Relaxed structures from a DFT study of Hf(OEt)4 adsorbed on Mo(110), with half a layer of O in threefold hollows (2×1)

They can include metastable forms and reference structures, such as a clean host or a free molecule. Learned potentials proposed many of the starting structures, and made any amorphous part.

A slab (C8H20HfMo104O17), relaxed in vdW-DF2 with the first 52 atoms held:
150
Lattice="14.0718 0 0 -5.5546 13.6161 0 0 0 32.8576" pbc="T T F"
Mo 2.222 0.524 5.134
Mo 9.258 0.524 5.134
Mo -0.371 1.571 5.134
Mo 6.666 1.571 5.134
Mo 4.073 2.618 5.134
Mo 11.109 2.618 5.134
Mo 1.482 3.666 5.134
Mo 8.517 3.666 5.134
Mo -1.111 4.713 5.134
Mo 5.925 4.713 5.134
Mo 3.333 5.76 5.134
Mo 10.369 5.76 5.134
Mo 0.74 6.808 5.134
Mo 7.777 6.808 5.134
Mo -1.851 7.855 5.134
Mo 5.184 7.855 5.134
Mo 2.593 8.903 5.134
Mo 9.628 8.903 5.134
Mo 0 9.951 5.134
Mo 7.036 9.951 5.134
Mo -2.593 10.998 5.134
Mo 4.444 10.998 5.134
Mo 1.851 12.045 5.134
Mo 8.887 12.045 5.134
Mo -0.74 13.093 5.134
Mo 6.295 13.093 5.134
Mo 0 0 7.417
Mo 7.036 0 7.417
Mo 4.444 1.047 7.417
Mo 11.48 1.047 7.417
Mo 1.851 2.095 7.417
Mo 8.887 2.095 7.417
Mo -0.74 3.142 7.417
Mo 6.295 3.142 7.417
Mo 3.703 4.189 7.417
Mo 10.739 4.189 7.417
Mo 1.111 5.237 7.417
Mo 8.147 5.237 7.417
Mo -1.482 6.284 7.417
Mo 5.555 6.284 7.417
Mo 2.962 7.331 7.417
Mo 9.998 7.331 7.417
Mo 0.371 8.38 7.417
Mo 7.406 8.38 7.417
Mo -2.222 9.427 7.417
Mo 4.814 9.427 7.417
Mo 2.222 10.474 7.417
Mo 9.258 10.474 7.417
Mo -0.371 11.522 7.417
Mo 6.666 11.522 7.417
Mo -2.962 12.569 7.417
Mo 4.073 12.569 7.417
Mo 2.251 0.515 9.679
Mo 9.272 0.528 9.733
Mo -0.341 1.575 9.681
Mo 6.68 1.568 9.745
Mo 4.086 2.608 9.732
Mo 11.141 2.627 9.679
Mo 8.548 3.672 9.683
Mo -1.076 4.713 9.745
Mo 5.969 4.704 9.656
Mo 3.332 5.731 9.666
Mo 10.379 5.765 9.747
Mo 0.76 6.799 9.675
Mo 7.791 6.807 9.731
Mo -1.831 7.861 9.688
Mo 5.201 7.851 9.743
Mo 2.61 8.908 9.706
Mo 9.65 8.91 9.685
Mo 7.027 9.94 9.711
Mo 0.009 9.955 9.74
Mo -2.579 10.992 9.742
Mo 4.476 10.987 9.707
Mo 8.895 12.045 9.735
Mo 1.874 12.056 9.684
Mo -0.716 13.097 9.687
Mo 6.306 13.091 9.736
Mo 1.486 3.653 9.761
Mo 2.951 7.362 11.821
Mo 0.153 0.039 11.938
Mo 11.648 1.105 11.94
Mo 9.051 2.152 11.946
Mo 6.444 3.178 11.941
Mo 3.879 4.184 11.884
Mo 5.523 6.243 11.944
Mo -1.258 6.333 11.932
Mo 7.534 8.42 11.94
Mo 2.4 10.544 11.907
Mo -2.811 12.609 11.948
Mo 6.973 0.008 12.022
Mo 4.391 1.043 12.013
Mo 1.789 2.111 12.007
Mo -0.763 3.174 12.002
Mo 10.699 4.208 12.011
Mo 8.107 5.24 12.004
Mo 10.133 7.388 11.958
Mo 0.347 8.409 11.993
Mo -2.276 9.425 12.018
Mo 9.2 10.467 12.005
Mo 6.598 11.531 12.016
Mo -0.226 11.57 11.956
Mo 4.022 12.612 11.999
Mo 1.253 5.408 12.191
Mo 4.932 9.597 12.287
O 8.688 0.498 13.134
O 6.104 1.537 13.139
O 3.499 2.562 13.128
O -1.686 4.667 13.138
O 9.819 5.742 13.135
O 7.183 6.736 13.125
O -0.555 9.91 13.137
O -3.162 10.946 13.132
O 8.309 11.989 13.128
O 5.723 13.088 13.14
O 0.907 3.561 13.187
O 4.498 7.523 13.196
O 2.047 8.791 13.183
O 2.018 6.163 14.317
O 4.436 9.719 14.416
Hf 3.19 7.958 14.98
H 4.713 11.729 14.951
H 5.107 4.641 15.054
H 6.954 10.603 15.149
H 1.795 4.279 15.218
H -0.5 5.301 15.202
H 0.198 10.641 15.399
C 4.798 10.743 15.411
C 1.658 5.324 15.498
H 6.454 6.708 15.6
C 6.211 10.504 15.943
C 0.228 5.598 15.958
H 1.63 11.501 16.005
C 5.488 4.821 16.064
O 4.486 7.056 16.139
H 6.431 4.278 16.172
H 0.092 6.659 16.187
H 4.065 10.677 16.22
H 2.372 5.559 16.292
C 5.708 6.319 16.303
O 2.025 8.817 16.281
C 0.754 10.914 16.298
H 6.293 9.508 16.384
H 6.443 11.247 16.712
H 4.768 4.411 16.776
H 0.025 5.025 16.868
H 0.117 11.542 16.926
C 1.176 9.658 17.068
H 6.073 6.491 17.321
H 0.293 9.075 17.355
H 1.712 9.924 17.986
